Relaxed crystal structures

Li5AlO4 (P-4m2), relaxed in r2SCAN:
{"group": "P-4m2", "cell": {"a": 6.361, "c": 4.56}, "sites": [["Al", "1a", 0, 0, 0], ["Al", "1c", 0.5, 0.5, 0.5], ["Li", "2g", 0, 0.5, 0.07], ["Li", "4h", 0.2851, 0.2851, 0], ["Li", "4i", 0.2181, 0.2181, 0.5], ["O", "4j", 0.2399, 0, 0.1936], ["O", "4k", 0.2679, 0.5, 0.2845]]}

Li5GaO4 (P-4m2), relaxed in r2SCAN:
{"group": "P-4m2", "cell": {"a": 6.445, "c": 4.596}, "sites": [["Ga", "1a", 0, 0, 0], ["Ga", "1c", 0.5, 0.5, 0.5], ["Li", "2g", 0, 0.5, 0.0608], ["Li", "4h", 0.2844, 0.2844, 0], ["Li", "4i", 0.2188, 0.2188, 0.5], ["O", "4j", 0.2487, 0, 0.2007], ["O", "4k", 0.2603, 0.5, 0.2762]]}

Li5AlO4 (Pmmn), relaxed in PBEsol:
{"group": "Pmmn", "origin": 2, "cell": {"a": 6.404, "b": 6.276, "c": 4.601}, "sites": [["Al", "2a", 0.25, 0.25, 0.2752], ["Li", "2b", 0.25, 0.75, 0.2938], ["Li", "8g", 0.9471, 0.9891, 0.2457], ["O", "4e", 0.25, 0.0125, 0.069], ["O", "4f", 0.0167, 0.25, 0.4848]]}

Li5AlO4 (P-4m2), relaxed in PBEsol:
{"group": "P-4m2", "cell": {"a": 6.371, "c": 4.567}, "sites": [["Al", "1a", 0, 0, 0], ["Al", "1c", 0.5, 0.5, 0.5], ["Li", "2g", 0, 0.5, 0.0714], ["Li", "4h", 0.2856, 0.2856, 0], ["Li", "4i", 0.2178, 0.2178, 0.5], ["O", "4j", 0.2409, 0, 0.1935], ["O", "4k", 0.2671, 0.5, 0.2846]]}

Li10Zn2O7 (P-1), relaxed in r2SCAN:
{"group": "P-1", "cell": {"a": 5.68, "b": 7.222, "c": 4.609, "alpha": 89.16, "beta": 114.09, "gamma": 97.61}, "sites": [["Zn", "2i", 0.8585, 0.775, 0.6831], ["Li", "2i", 0.0448, 0.4589, 0.7642], ["Li", "2i", 0.2831, 0.97, 0.9023], ["Li", "2i", 0.4622, 0.6613, 1.0025], ["Li", "2i", 0.7339, 0.0881, 0.6052], ["Li", "2i", 0.4079, 0.6339, 0.4783], ["O", "1a", 0, 0, 0], ["O", "2i", 0.6977, 0.5596, 0.8339], ["O", "2i", 0.1571, 0.7094, 0.6141], ["O", "2i", 0.5619, 0.8613, 0.3125]]}
